Relaxed structures: amorphous Si78Sr22 oxynitride with 59% N

A learned potential made each cell by melting and quenching, and DFT then relaxed it at 0 K.

A cell of the glass, with its volume free (N34O24Si33Sr9), relaxed in r2SCAN+rVV10:
100
Lattice="11.2937 0 0 0 11.2937 0 0 0 11.2937" pbc="T T T"
N 5.445 1.574 0.146
Si 2.897 4.923 0.131
O 1.41 5.434 0.123
N 5.848 4.578 0.323
Si 11.187 5.946 0.348
N 5.169 10.139 0.259
N 9.662 2.203 0.424
N 10.252 4.564 0.37
Si 4.362 0.307 0.472
Si 4.905 3.079 0.564
Si 4.871 8.657 0.937
Sr 7.681 1.086 1.075
N 3.151 8.425 1.139
Si 9.379 3.57 1.518
N 3.55 5.579 1.55
N 10.619 7.054 1.452
O 7.723 6.448 1.697
Si 6.913 5.041 1.801
Sr 1.327 10.512 1.838
N 7.773 3.65 1.928
Si 2.919 7.099 2.134
O 3.772 0.385 2.168
O 10.211 10.978 2.155
N 4.489 3.091 2.292
O 5.729 8.357 2.41
Sr 8.95 8.832 2.499
Si 4.266 4.666 2.839
N 5.75 5.483 3.033
N 1.58 6.477 3.003
Si 0.053 7.135 2.992
Si 4.133 1.673 3.133
N 10.193 4.012 3.105
N 0.015 8.756 3.269
N 8.359 1.111 3.415
Si 5.432 7.088 3.474
Si 9.859 0.433 3.553
N 3.768 7.339 3.715
O 5.492 1.126 3.855
N 11.203 1.468 4.141
N 2.787 1.876 4.245
N 3.353 4.725 4.315
Si 9.604 5.148 4.285
Si 10.88 3.09 4.361
Si 2.553 6.292 4.419
Si 7.078 1.124 4.476
N 10.669 6.41 4.542
Sr 4.489 10.074 4.544
N 1.544 10.534 4.607
Si 0.123 9.569 4.675
Si 1.432 0.88 4.833
N 8.038 5.477 4.885
O 8.383 8.415 4.903
N 9.926 10.544 4.883
Si 2.559 3.421 5.022
O 6.08 7.411 4.956
O 0.942 3.691 5.06
N 6.947 10.848 5.205
O 9.665 3.766 5.501
Si 7.614 7.073 5.456
Si 8.39 10.03 5.545
N 7.136 2.401 5.612
Si 7.839 3.879 5.722
N 1.908 6.56 5.922
Si 0.256 6.901 5.998
O 0.044 8.586 6.053
O 1.46 1.184 6.511
O 3.079 3.261 6.594
O 4.072 0.718 7.072
O 7.233 4.462 7.151
N 7.765 7.191 7.165
N 8.526 10.054 7.233
Si 2.858 1.736 7.284
Sr 6.428 0.713 7.451
Sr 11.027 10.633 7.503
Sr 3.603 5.898 7.62
N 10.946 6.402 7.562
Si 8.257 8.647 8.031
Si 7.434 5.76 8.081
O 4.519 8.284 8.458
O 2.47 2.054 8.806
Si 10.397 5.314 8.834
Si 11.079 7.657 8.825
O 0.875 8.821 8.822
O 8.741 5.418 8.985
O 9.606 8.422 8.955
N 6.116 6.136 9.083
O 10.712 3.754 9.155
O 7.136 8.745 9.247
Si 5.755 7.874 9.378
Sr 2.953 9.437 9.917
N 10.92 6.475 10.018
O 3.706 5.677 10.141
Si 2.4 1.989 10.459
Si 5.307 5.826 10.635
O 0.857 2.398 10.778
Si 10.7 3.131 10.78
Sr 8.502 6.949 10.941
N 2.822 0.436 10.982
N 3.311 3.309 11.137
N 5.522 7.496 11.059

A cell of the glass, with its volume free (N34O24Si33Sr9), relaxed in r2SCAN+rVV10:
100
Lattice="10.8396 0 0 0 10.8396 0 0 0 10.8396" pbc="T T T"
Si 5.669 0.103 0.233
Si 1.365 0.543 0.221
N 5.269 1.807 0.187
O 8.298 6.781 0.204
N 7.318 10.781 0.267
Si 8.067 5.133 0.364
O 4.985 6.277 0.412
O 3.912 3.994 0.56
Si 3.753 9.503 0.593
N 2.189 9.969 0.585
Si 3.726 2.38 0.73
Si 6.764 2.552 0.736
O 0.678 4.042 0.703
N 6.602 4.323 0.666
Si 3.453 6.611 0.814
Sr 0.604 7.94 1.108
O 3.658 8.083 1.381
N 0.404 0.801 1.541
O 8.976 4.646 1.618
N 4.903 10.299 1.624
Sr 8.318 9.166 1.707
Si 10.603 4.447 1.977
O 2.772 5.834 2.079
O 3.678 2.134 2.363
N 6.517 2.4 2.629
O 8.875 1.123 2.658
Si 10.465 1.532 2.748
N 0.162 5.764 2.899
O 10.49 3.167 2.986
O 6.114 8.239 3.096
Si 5.535 9.777 3.114
O 10.244 8.856 3.222
Sr 1.876 10.207 3.242
Si 1.684 6.262 3.304
Si 4.863 2.64 3.393
Sr 7.26 5.768 3.443
O 1.938 7.846 3.412
O 6.925 10.642 3.526
Si 7.552 1.347 3.567
N 4.467 4.174 4.182
N 0.15 1.019 4.331
Sr 4.176 7.433 4.398
N 4.47 9.919 4.405
O 8.357 7.624 4.748
Si 9.784 8.411 4.691
N 4.933 1.834 4.909
N 2.179 5.791 4.933
N 8.245 1.561 5.23
Si 3.011 4.28 5.252
N 1.769 3.175 5.416
N 7.014 4.231 5.399
Si 4.207 0.364 5.451
Si 9.782 0.676 5.518
Si 1.276 1.618 5.546
Sr 10.516 4.553 5.477
O 9.431 9.899 5.522
O 2.518 0.502 5.586
Si 5.383 3.534 5.724
N 0.027 7.569 5.756
Sr 7.069 9.53 5.873
Si 1.684 7.044 6.08
O 2.821 8.153 6.243
Si 7.696 2.899 6.336
N 4.038 4.374 6.67
N 0.085 1.165 6.779
N 4.658 0.042 7.111
N 6.163 2.666 7.073
N 8.885 3.279 7.431
Si 10.522 7.507 7.475
Sr 6.887 5.824 7.67
N 1.162 6.517 7.652
O 5.977 8.494 7.806
Si 5.338 1.487 7.884
Sr 2.383 9.881 7.907
N 9.037 7.05 8.071
O 0.062 8.981 8.123
Si 3.698 3.919 8.313
Si 5.473 9.875 8.439
Si 10.608 1.296 8.479
O 3.996 2.301 8.457
N 6.471 0.447 8.65
N 9.191 0.266 8.763
Si 8.997 3.329 9.114
N 2.188 4.332 9.124
O 4.993 4.692 9.124
N 10.663 2.776 9.336
Si 1.488 5.959 9.255
Si 10.277 9.893 9.359
N 0.745 0.213 9.453
N 8.599 4.879 9.64
Si 9.369 6.444 9.616
Si 7.828 0.708 9.699
N 4.667 9.878 9.98
N 0.102 6.319 10.105
N 7.951 2.356 10.221
Si 1.243 3.282 10.199
O 2.622 6.731 10.252
O 9.835 9.064 10.623
N 2.289 2.004 10.754
Si 5.164 4.762 10.75

A cell of the glass, with its volume free (N34O23Si32Sr10), relaxed in r2SCAN+rVV10:
99
Lattice="11.0267 0 0 0 11.0267 0 0 0 11.0267" pbc="T T T"
Si 0.701 7.145 0.006
O 10.736 2.482 0.084
Sr 6.404 4.144 0.056
Si 6.686 0.84 0.213
N 5.095 1.368 0.193
O 7.896 1.965 0.294
N 10.742 5.913 0.588
N 0.135 10.753 0.639
N 3.151 10.147 0.71
Sr 1.561 4.014 0.81
N 4.769 7.235 1.132
Si 6.357 7.963 1.194
Si 3.866 0.773 1.251
N 1.292 8.226 1.296
Si 1.461 9.988 1.301
Si 9.498 5.653 1.547
Si 3.955 8.831 1.468
O 5.596 9.417 1.532
N 2.608 1.821 1.588
N 8.225 4.573 1.644
O 7.074 0.299 1.744
N 4.813 4.476 1.962
Si 4.178 6.019 2.27
O 2.515 6.075 2.341
O 7.389 7.818 2.416
Sr 9.478 0.251 2.636
Si 1.843 7.585 2.801
Si 6.027 10.616 2.777
N 4.446 0.146 2.877
N 0.195 2.066 2.947
Si 1.712 1.377 2.961
N 3.331 8.531 3.039
N 1.631 10.61 2.994
N 9.473 6.093 3.172
Si 8.353 4.734 3.355
Si 5.348 4.417 3.549
Si 3.188 10.14 3.69
Si 7.703 8.588 3.9
N 4.542 6.007 4.013
N 6.934 10.07 4.027
N 0.876 7.413 4.146
N 6.863 5.049 4.156
N 9.194 3.603 4.258
Si 10.243 7.085 4.295
Si 10.586 2.488 4.412
O 2.424 1.652 4.506
N 9.283 8.522 4.48
O 4.901 3.286 4.621
Si 5.943 6.287 4.914
O 6.711 7.709 4.951
Sr 2.239 5.19 5.071
N 9.826 1.178 5.313
N 3.262 10.236 5.353
O 7.048 1.965 5.501
N 0.42 3.568 5.475
Sr 0.365 9.91 5.522
Si 9.927 4.317 5.649
Si 3.108 0.849 5.778
N 10.073 6.042 5.764
Si 5.597 2.568 5.93
Si 8.541 1.847 6.218
Sr 5.633 10.245 6.401
N 4.506 1.463 6.51
O 5.621 6.129 6.528
N 9.05 3.424 6.927
Sr 8.162 7.677 6.908
O 2.041 0.89 7.086
O 5.872 3.61 7.19
Si 0.058 6.351 7.15
N 1.738 6.168 7.346
O 8.072 0.755 7.437
O 10.496 7.86 7.452
Sr 0.339 2.482 7.716
Si 6.113 5.124 7.75
O 7.729 5.519 7.905
N 0.415 10.121 8.103
Si 9.011 4.474 8.319
N 10.599 5.211 8.347
O 6.249 8.657 8.348
Si 1.874 10.811 8.389
O 3.271 10.081 8.573
Si 10.503 8.93 8.73
Sr 3.727 7.563 8.795
N 8.821 9.407 8.778
Si 8.552 0.107 8.863
Si 1.409 5.34 8.863
Sr 3.838 2.146 8.958
O 1.98 3.82 9.059
O 5.29 5.346 9.085
N 9.745 1.091 9.516
Si 7.228 9.164 9.525
O 1.537 0.991 9.587
N 8.546 3.799 9.722
N 7.163 10.848 9.928
O 10.848 8.154 10.078
N 1.905 6.33 10.154
Si 9.185 2.49 10.435
Si 0.149 0.913 10.542
O 7.13 8.126 10.811

A cell of the glass, with its volume free (N34O24Si33Sr9), relaxed in r2SCAN+rVV10:
100
Lattice="11.1209 0 0 0 11.1209 0 0 0 11.1209" pbc="T T T"
Si 4.855 6.988 0.155
N 10.63 7.815 0.219
Si 7.198 7.381 0.322
N 9.732 10.116 0.252
Sr 4.221 1.889 0.389
N 6.558 3.261 0.515
N 7.523 0.467 0.692
N 6.179 6.056 0.82
O 9.235 2.661 0.926
Si 7.678 2.157 1.098
O 3.759 6.424 1.213
Si 2.124 6.627 1.212
O 2.193 8.267 1.338
Si 9.572 8.687 1.273
Si 9.585 4.261 1.357
Si 2.036 9.902 1.356
O 8.087 8.064 1.504
Si 6.711 4.583 1.614
N 3.086 0.065 1.832
N 8.273 4.911 2.146
Si 7.066 0.067 2.254
O 10.903 4.014 2.272
N 0.895 10.28 2.607
N 1.601 6.023 2.739
N 7.282 1.653 2.759
O 9.99 8.596 2.842
O 0.851 1.708 2.913
O 6.515 9.945 2.947
Si 1.95 0.476 3.02
O 5.817 3.882 3.01
Si 0.629 4.686 3.468
Si 11.1 9.449 3.696
Si 6.193 2.42 3.765
O 4.821 1.532 3.953
Sr 8.479 6.525 4.147
Si 1.092 6.783 4.262
O 0.983 8.365 4.378
Si 1.051 2.147 4.538
N 1.596 3.726 4.48
Sr 3.957 4.706 4.515
N 10.877 5.781 4.513
Sr 5.481 8.529 4.579
N 2.36 0.927 4.666
N 10.201 10.235 4.891
O 5.941 6.105 5.017
Si 3.974 0.75 5.223
O 6.829 2.431 5.247
O 2.324 6.387 5.345
O 7.726 8.735 5.41
N 10.861 1.932 5.616
N 4.35 10.352 5.82
Si 9.031 9.494 5.897
Si 10.443 0.385 6.086
O 8.11 5.223 6.271
Si 6.494 5.459 6.445
O 4.44 1.806 6.455
Sr 10.257 4.257 6.541
Si 5.98 2.489 6.654
O 9.717 8.144 6.786
Si 2.44 6.964 6.877
N 3.856 7.822 6.937
N 8.903 10.946 6.881
N 5.604 4.066 6.955
O 0.592 10.951 6.985
N 1.181 8.026 7.155
Si 4.04 9.564 7.269
O 6.875 1.609 7.744
N 6.216 6.489 7.766
Si 1.156 9.673 7.778
Sr 2.603 2.78 7.939
Si 10.841 7.734 7.946
O 2.469 5.68 7.968
Sr 7.741 8.236 8.144
Si 4.931 7.398 8.219
Si 8.039 0.508 8.253
N 2.709 10.104 8.276
N 5.303 9.086 8.382
N 10.632 6.338 8.908
N 10.985 9.194 8.872
O 0.63 3.734 9.119
Sr 6.322 4.571 9.411
N 7.303 10.394 9.423
N 9.126 1.055 9.456
Si 3.052 5.5 9.583
O 3.743 4.045 9.711
N 4.225 6.732 9.697
O 2.371 1.314 9.82
Si 2.839 10.857 9.834
Si 0.357 5.087 9.935
Si 5.671 9.805 9.899
N 8.15 6.937 10.165
N 4.445 10.845 10.341
Si 9.733 6.606 10.427
Si 11.103 9.33 10.533
Si 8.498 11.014 10.53
Sr 0.082 1.692 10.747
N 1.761 5.774 10.748
N 1.471 10.16 10.845
N 10.144 5.036 11.034
N 5.853 8.407 11.034

A cell of the glass, with its volume free (N34O24Si33Sr9), relaxed in r2SCAN+rVV10:
100
Lattice="10.939 0 0 0 10.939 0 0 0 10.939" pbc="T T T"
N 0.658 1.992 0.205
Si 10.679 5.764 0.509
N 1.185 4.725 0.579
Si 1.45 0.606 0.79
Sr 9.139 2.432 0.837
N 10.622 7.377 0.926
O 8.556 10.706 0.939
Sr 4.956 2.81 1.057
O 9.353 4.911 1.133
N 6.429 5.145 1.318
O 3.824 5.167 1.312
O 0.286 10.543 1.466
Si 2.304 4.842 1.888
Si 7.949 5.357 1.944
N 2.663 0.847 1.995
Si 9.754 10.652 2.105
Si 5.113 5.768 2.262
O 5.013 7.383 2.317
Si 9.819 7.692 2.327
N 8.265 6.919 2.574
O 1.894 6.186 2.671
O 9.469 9.217 2.787
O 9.528 1.064 2.897
N 2.416 3.596 3.016
N 6.408 2.361 3.112
Sr 3.412 9.599 3.2
Si 2.598 1.841 3.327
O 5.648 10.624 3.253
N 8.156 4.567 3.575
Sr 6.793 8.611 3.644
N 10.449 6.831 3.668
N 5.191 4.985 3.757
Si 6.545 3.843 3.904
Si 5.666 1.101 4.012
Si 8.902 6.106 4.051
Si 1.103 6.425 4.055
N 3.968 1.431 4.506
N 1.286 2.049 4.515
Si 1.781 3.736 4.673
Sr 9.141 2.027 4.949
N 2.268 7.395 4.905
N 0.733 5.047 5.048
N 1.513 10.175 5.077
Si 4.668 4.662 5.385
N 8.466 6.723 5.547
N 8.408 9.558 5.452
N 6.64 0.97 5.579
N 6.082 3.665 5.577
Si 1.106 0.753 5.659
N 3.195 3.769 5.668
Si 1.587 8.722 5.842
O 5.608 9.505 5.914
Si 3.516 2.111 6.103
Si 9.256 8.275 6.135
Si 7.095 10.329 6.153
N 0.048 7.868 6.321
O 10.637 0.938 6.412
N 4.612 6.065 6.394
Si 3.047 6.843 6.447
Si 6.217 2.306 6.59
Si 0.415 5.997 6.602
O 2.27 1.279 6.792
N 3.157 8.512 6.965
Si 8.472 6.129 7.169
N 9.95 5.23 7.342
Si 4.731 9.104 7.284
N 4.684 2.236 7.385
N 1.878 6.052 7.355
O 7.456 2.574 7.59
Si 5.591 6.235 7.838
N 8.718 7.765 7.778
O 7.347 10.17 7.771
N 7.108 5.357 7.861
N 5.873 7.949 8.021
O 4.774 10.385 8.296
Si 7.41 8.642 8.356
Sr 0.397 1.059 8.693
Si 7.306 3.797 8.715
Si 10.081 4.522 8.92
Si 4.396 2.665 9.06
O 0.517 3.626 9.056
O 4.826 5.868 9.179
O 5.877 3.411 9.477
N 8.748 3.74 9.538
O 9.544 10.585 9.504
Sr 2.595 5.792 9.584
Sr 0.025 8.499 9.67
N 3.038 3.308 9.825
O 10.5 5.864 9.812
Si 5.24 10.829 9.825
O 4.566 1.337 10.023
O 7.64 8.826 10.011
O 6.824 0.307 10.099
Si 8.197 10.388 10.324
N 1.865 10.598 10.341
Si 1.456 3.276 10.439
O 2.518 7.967 10.399
Si 3.023 9.457 10.508
Sr 5.665 7.406 10.822
N 4.623 9.679 10.874

A cell of the glass, with its volume free (N36O24Si34Sr10), relaxed in r2SCAN+rVV10:
104
Lattice="11.2007 0 0 0 11.2007 0 0 0 11.2007" pbc="T T T"
O 1.133 1.177 0.32
Si 7.512 1.054 0.425
N 4.322 1.896 0.374
Si 11.107 8.274 0.435
Si 4.561 0.136 0.528
N 6.848 2.61 0.629
N 2.839 4.093 0.641
N 1.615 8.458 0.679
Sr 9.318 5.392 0.811
O 10.527 9.837 0.819
N 6.249 11.068 0.92
N 3.886 6.612 0.955
Si 1.289 4.616 1.106
Si 2.272 7.117 1.493
Si 3.642 2.903 1.565
O 0.319 3.386 1.565
N 3.547 10.654 1.647
N 8.532 0.491 1.683
N 10.303 7.535 1.734
Si 0.975 1.828 1.76
N 7.968 8.95 1.824
Si 2.392 9.561 1.927
Si 9.683 9.059 2.036
Si 7.261 10.501 2.157
Si 6.457 2.905 2.274
N 1.436 5.836 2.325
N 4.929 3.672 2.436
O 2.47 2.172 2.484
Si 4.39 6.974 2.641
O 7.891 6.132 2.653
O 7.785 3.721 2.757
Si 7.399 7.672 2.831
N 3.014 8.06 2.81
N 0.03 0.982 2.917
N 5.768 7.791 2.852
Si 9.525 0.816 3.017
O 6.222 1.685 3.348
N 1.45 9.779 3.381
N 9.845 10.095 3.51
Si 7.764 4.95 3.842
N 3.799 5.817 3.774
N 7.08 10.509 3.89
Si 4.727 4.398 4.013
Si 2.049 5.799 3.989
Si 0.257 10.783 4.006
N 8.773 1.46 4.315
O 8.081 8.053 4.293
Si 2.341 8.633 4.38
Si 7.174 0.974 4.496
O 6.239 4.929 4.474
Si 8.486 9.644 4.552
Sr 3.068 0.952 4.819
O 1.654 4.491 4.861
O 8.827 5.01 4.968
N 1.641 7.158 5.07
N 4.114 3.371 5.161
N 3.419 9.414 5.371
Sr 5.865 8.568 5.485
N 0.508 11.155 5.599
O 6.686 1.207 6.022
Si 2.748 3.892 6.02
N 8.537 9.886 6.137
Sr 9.352 1.233 6.637
N 2.202 2.519 6.806
Si 1.919 6.729 6.766
N 3.04 5.379 6.949
O 10.596 3.145 7.025
Sr 5.775 3.182 7.015
Si 3.506 9.349 7.078
Sr 9.39 5.196 7.175
Si 0.872 10.741 7.178
Si 9.425 9.44 7.453
O 5.03 9.626 7.48
N 3.035 7.778 7.612
N 0.031 9.275 7.624
O 2.468 10.55 7.621
Si 0.772 2.686 7.706
N 9.203 7.771 7.995
O 0.511 0.926 8.136
N 0.665 6.391 8.074
O 7.19 4.59 8.287
Si 3.75 6.33 8.264
O 9.175 10.708 8.404
Si 10.917 7.795 8.5
O 5.344 6.474 8.649
Sr 6.643 10.999 8.633
N 1.034 3.555 9.129
O 5.522 2.137 9.207
Si 1.309 5.16 9.383
Si 6.523 5.488 9.446
Sr 2.803 1.317 9.482
N 2.944 5.753 9.664
Si 8.561 7.764 9.654
O 7.612 9.037 9.879
O 8.123 1.042 10.18
N 10.389 7.828 10.152
O 4.466 10.711 10.235
Sr 10.363 0.322 10.283
N 7.713 6.394 10.257
N 5.365 4.574 10.522
Si 5.556 2.828 10.661
Si 3.851 5.256 11.039
O 0.671 5.448 10.995
Sr 5.652 8.529 11.058
